Relaxed surfaces of RePb2NaO6 (Pa-3)

Miller indices refer to the conventional cell with roughly a = 8.3 Å. A slab's termination, or an adsorbate's site, needn't be the most stable one. Unless it was free, the lattice is the bulk crystal's, which may come from another functional.

A (100) slab (8 Na, 48 O, 16 Pb and 8 Re atoms), relaxed in r2SCAN with the first 34 atoms held:
80
Lattice="8.3589 0 0 0 8.3589 0 0 0 29.9379" pbc="T T F"
Na 0 0 11.815
Re 4.179 0 11.815
Re 0 4.179 11.815
Na 4.179 4.179 11.815
O 6.031 0.221 12.041
O 8.133 2.328 12.036
O 6.507 4.4 12.041
O 4.405 6.507 12.036
Pb 6.533 1.826 13.641
Pb 6.005 6.005 13.641
O 3.959 0.226 13.667
O 0.221 4.405 13.667
O 8.138 0.226 14.143
O 4.4 4.405 14.143
Pb 2.354 1.826 14.169
Pb 1.826 6.005 14.169
O 1.852 0.221 15.769
O 3.954 2.328 15.774
O 2.328 4.4 15.769
O 0.226 6.507 15.774
Re 0 0 15.995
Na 4.179 0 15.995
Na 0 4.179 15.995
Re 4.179 4.179 15.995
O 8.133 1.852 16.216
O 6.031 3.959 16.22
O 4.405 6.031 16.216
O 6.507 8.138 16.22
Pb 6.533 2.354 17.82
O 3.959 3.954 17.846
Pb 6.005 6.533 17.82
O 0.221 8.133 17.846
O 8.138 3.954 18.322
O 4.4 8.133 18.322
O 4.031 3.798 6.059
O 0.149 7.977 6.059
Re 4.099 4.113 7.724
Re 0.081 8.292 7.724
Na 0.081 4.025 7.765
Na 4.098 8.204 7.765
O 0.036 1.701 7.868
O 4.144 5.88 7.868
O 5.832 4.042 8.343
O 6.706 8.221 8.343
O 4.106 2.262 8.457
O 2.419 4.089 8.461
O 0.073 6.441 8.457
O 1.76 8.268 8.461
Pb 6.02 1.861 9.695
Pb 6.519 6.04 9.695
Pb 2.265 2.029 9.906
Pb 1.914 6.208 9.906
O 8.105 4.027 10.005
O 4.433 8.206 10.005
O 4.118 1.938 11.503
O 0.061 6.117 11.503
O 1.838 4.117 11.603
O 2.341 8.296 11.603
Pb 2.317 2.302 18.257
Pb 1.863 6.481 18.257
O 1.788 3.564 20.025
O 2.392 7.743 20.025
Na 0.077 0.023 20.101
O 3.816 1.688 20.055
O 7.797 2.244 20.094
Na 4.102 4.202 20.101
O 0.364 5.867 20.055
O 4.741 6.423 20.094
Re 8.193 4.111 20.196
Re 4.345 8.29 20.196
O 6.072 0.252 20.54
O 6.466 4.432 20.54
O 0.234 3.877 21.995
O 3.946 8.057 21.995
Pb 2.247 2.481 22.079
Pb 1.932 6.661 22.079
O 0.667 0.88 22.236
Pb 7.118 1.812 22.231
O 3.513 5.059 22.236
Pb 5.421 5.991 22.231

A (100) slab (8 Na, 48 O, 16 Pb and 8 Re atoms), relaxed in r2SCAN with the first 36 atoms held:
80
Lattice="8.3589 0 0 0 8.3589 0 0 0 31.0617" pbc="T T F"
Pb 2.354 1.826 11.616
Pb 1.826 6.005 11.616
O 1.852 0.221 13.215
O 3.954 2.328 13.22
O 2.328 4.4 13.215
O 0.226 6.507 13.22
Re 0 0 13.441
Na 4.179 0 13.441
Na 0 4.179 13.441
Re 4.179 4.179 13.441
O 8.133 1.852 13.662
O 6.031 3.959 13.667
O 4.405 6.031 13.662
O 6.507 8.138 13.667
Pb 6.533 2.354 15.267
O 3.959 3.954 15.293
Pb 6.005 6.533 15.267
O 0.221 8.133 15.293
Pb 2.354 2.354 15.795
O 8.138 3.954 15.769
Pb 1.826 6.533 15.795
O 4.4 8.133 15.769
O 3.954 1.852 17.4
O 1.852 3.959 17.395
O 0.226 6.031 17.4
O 2.328 8.138 17.395
Na 0 0 17.621
Re 4.179 0 17.621
Re 0 4.179 17.621
Na 4.179 4.179 17.621
O 6.031 0.221 17.846
O 8.133 2.328 17.842
O 6.507 4.4 17.846
O 4.405 6.507 17.842
Pb 6.533 1.826 19.446
Pb 6.005 6.005 19.446
O 8.219 4.135 7.472
O 4.32 8.315 7.472
Pb 1.821 2.299 7.887
Pb 2.358 6.479 7.887
O 2.203 0.138 9.002
O 1.976 4.318 9.002
Re 4.296 0.3 9.185
O 3.924 2.063 9.161
Re 8.242 4.479 9.185
O 0.256 6.243 9.161
Na 8.309 0.075 9.342
Na 4.229 4.254 9.342
O 0.044 2.462 9.405
O 4.136 6.641 9.405
O 6.053 0.367 9.503
O 6.486 4.546 9.503
O 3.957 0.195 11.09
O 0.223 4.375 11.09
Pb 6.886 2.188 11.166
Pb 5.652 6.368 11.166
O 8.138 0.274 11.6
O 4.4 4.454 11.6
O 3.959 0.274 19.461
O 0.221 4.454 19.461
Pb 2.707 2.188 19.896
Pb 1.473 6.368 19.896
O 8.136 0.195 19.971
O 4.402 4.375 19.971
O 1.873 0.367 21.559
O 2.306 4.546 21.559
Na 4.13 0.075 21.719
O 4.223 2.462 21.656
Na 0.05 4.254 21.719
O 8.315 6.641 21.656
Re 0.117 0.3 21.877
O 8.103 2.063 21.901
Re 4.063 4.479 21.877
O 4.435 6.243 21.901
O 6.383 0.138 22.06
O 6.156 4.318 22.06
Pb 6 2.299 23.175
Pb 6.538 6.479 23.175
O 4.039 4.135 23.59
O 0.14 8.315 23.59

A (110) slab (8 Na, 48 O, 16 Pb and 8 Re atoms), relaxed in r2SCAN with the first 32 atoms held:
80
Lattice="8.3589 0 0 0 11.8213 0 0 0 26.6238" pbc="T T F"
Pb 6.005 0 11.461
O 2.328 2.959 11.518
Na 0 2.955 11.834
Re 4.179 2.955 11.834
Pb 6.533 6.284 11.834
O 6.031 8.55 11.838
Na 0 8.866 11.834
Re 4.179 8.866 11.834
O 2.328 9.182 11.831
Pb 1.826 11.448 11.834
O 6.031 2.952 12.15
Pb 2.354 5.911 12.208
O 3.954 4.421 12.987
O 3.959 7.397 12.984
O 3.959 1.806 13.303
O 8.138 7.06 13.321
O 4.405 10.019 13.3
O 0.226 10.668 13.324
O 8.138 1.469 13.64
O 8.133 4.445 13.636
Pb 6.533 2.955 14.416
O 1.852 5.914 14.474
Re 0 0 14.79
Na 4.179 0 14.79
O 1.852 0.316 14.786
Pb 2.354 2.582 14.79
Re 0 5.911 14.79
Na 4.179 5.911 14.79
Pb 6.005 9.239 14.79
O 6.507 11.505 14.793
O 6.507 5.907 15.105
Pb 1.826 8.866 15.163
O 7.879 1.025 7.255
O 8.105 7.267 7.337
O 7.976 4.558 7.488
O 8.301 10.203 7.862
Re 8.191 5.973 8.487
Re 8.308 0.035 8.587
O 1.726 0.285 8.674
O 1.59 5.903 8.847
Na 4.049 0.056 8.941
Pb 6.59 8.848 9.048
Na 4.048 5.933 9.075
Pb 6.521 3.171 9.236
O 6.458 6.139 9.151
O 6.533 11.577 9.245
Pb 1.598 3.118 9.326
Pb 1.677 8.97 9.288
O 8.222 1.626 9.891
O 8.316 7.676 9.963
O 8.182 4.437 10.106
O 4.412 4.127 10.42
O 3.978 7.74 10.397
O 0.39 10.587 10.355
O 4.441 1.499 10.666
O 4.389 10.346 10.673
O 0.262 7.367 15.958
O 0.21 10.341 15.95
O 8.157 1.126 16.227
O 0.232 4.739 16.204
O 4.569 10.1 16.269
O 4.002 4.429 16.517
O 4.136 1.19 16.661
O 4.042 7.24 16.733
Pb 5.778 5.748 17.297
Pb 5.856 11.717 17.336
Pb 2.342 5.695 17.388
O 2.354 9.11 17.379
O 2.279 2.727 17.473
Na 8.227 2.933 17.549
Pb 2.411 0.018 17.576
Na 8.229 8.81 17.683
O 5.77 2.963 17.777
O 5.906 8.581 17.949
Re 4.128 8.831 18.037
Re 4.012 2.893 18.137
O 4.121 10.484 18.761
O 3.797 4.308 19.136
O 3.925 1.599 19.286
O 3.7 7.841 19.369

A (111) slab (12 Na, 72 O, 24 Pb and 12 Re atoms), relaxed in r2SCAN with the first 44 atoms held:
120
Lattice="11.8213 0 0 5.9107 10.2376 0 0 0 29.2981" pbc="T T F"
Na 0 0 12.236
Na 5.911 0 12.236
Na 2.955 5.119 12.236
Na 8.866 5.119 12.236
Pb 8.492 1.491 13.29
Pb 2.955 2.138 13.29
O 10.672 4.08 13.322
Pb 6.284 6.609 13.29
O 14.773 7.202 13.322
O 10.019 9.193 13.322
O 6.226 1.899 13.583
O 4.442 3.896 13.583
O 13.287 3.894 13.577
O 7.064 4.443 13.583
O 8.55 7.021 13.577
O 13.627 9.56 13.577
O 11.825 1.718 13.838
O 7.397 9.375 13.838
O 16.242 9.381 13.838
Pb 11.821 6.825 13.9
Re 5.911 3.413 14.649
Re 11.821 3.413 14.649
Re 8.866 8.531 14.649
Re 14.777 8.531 14.649
Pb 0 0 15.398
O 11.818 5.107 15.46
O 10.335 7.687 15.46
O 13.311 7.681 15.46
O 4.758 2.382 15.715
O 7.38 2.929 15.715
O 10.356 2.931 15.721
O 5.595 4.926 15.715
O 15.926 7.503 15.721
O 9.182 10.041 15.721
Pb 5.537 0.216 16.008
O 12.971 2.745 15.976
Pb 8.866 4.687 16.008
Pb 3.329 5.334 16.008
O 7.713 7.869 15.976
O 14.78 9.861 15.976
Na 2.955 1.706 17.062
Na 8.866 1.706 17.062
Na 5.911 6.825 17.062
Na 11.821 6.825 17.062
Na 14.967 8.693 7.8
O 2.84 0.507 8.314
O 11.864 5.889 8.318
O 4.982 7.467 8.323
Pb 8.698 5.933 8.501
O 9.209 0.517 8.632
Pb 14.195 5.321 8.724
Pb 6.616 9.813 8.725
Pb 6.02 0.385 8.918
O 4.233 2.771 8.87
O 6.54 5.321 8.921
O 13.328 2.712 9.003
O 7.352 2.387 9.094
O 13.536 7.573 9.139
O 7.567 7.748 9.119
O 10.76 8.243 9.084
O 10.03 3.038 9.365
Re 2.953 1.807 9.55
Re 5.725 6.78 9.78
Re 11.72 6.927 9.777
Re 8.942 1.764 9.866
O 4.286 5.923 10.389
O 4.338 0.681 10.52
O 10.306 6.034 10.499
O 7.427 0.307 10.642
O 1.637 0.416 10.585
O 13.009 5.365 10.605
Pb 6.197 3.615 10.784
O 5.682 8.246 10.817
Pb 9.011 8.918 11.045
Pb 12.013 3.433 11.061
Pb 14.447 8.596 11.132
O 9.92 0.98 11.177
O 2.771 2.784 11.196
O 6.866 5.972 11.247
O 12.208 7.832 11.311
O 8.235 2.866 11.413
Pb 12.127 3.401 18.011
Pb 8.567 8.633 18.008
Pb 14.782 8.891 18.029
Pb 5.872 3.698 18.14
O 4.965 0.538 18.249
O 4.119 5.36 18.157
O 9.772 5.701 18.212
O 10.72 0.386 18.376
O 1.724 0.427 18.528
O 7.688 0.503 18.628
O 8.765 3.405 18.613
O 7.061 5.527 18.615
O 13.165 5.483 18.587
O 12.089 8.502 18.617
O 2.603 3.243 18.718
O 6.183 8.408 18.797
Re 2.968 4.886 19.693
Re 8.94 5.031 19.674
Re 11.867 10.125 19.701
Re 5.862 10.09 19.777
Pb 8.633 1.731 20.227
O 14.752 6.607 20.215
Pb 12.394 6.936 20.249
Pb 2.673 1.402 20.25
O 12.032 1.589 20.343
Pb 6.123 6.697 20.277
O 4.508 4.32 20.43
O 8.527 6.66 20.411
O 6.217 1.536 20.455
O 10.403 4.662 20.583
O 10.388 9.66 20.581
O 7.792 4.136 20.822
O 13.009 9.285 20.805
O 16.377 9.538 20.765
O 7.223 9.529 20.902
O 13.746 4.289 21.017
Na 11.834 3.371 21.599
Na 8.947 8.409 21.633
Na 5.953 3.315 21.695
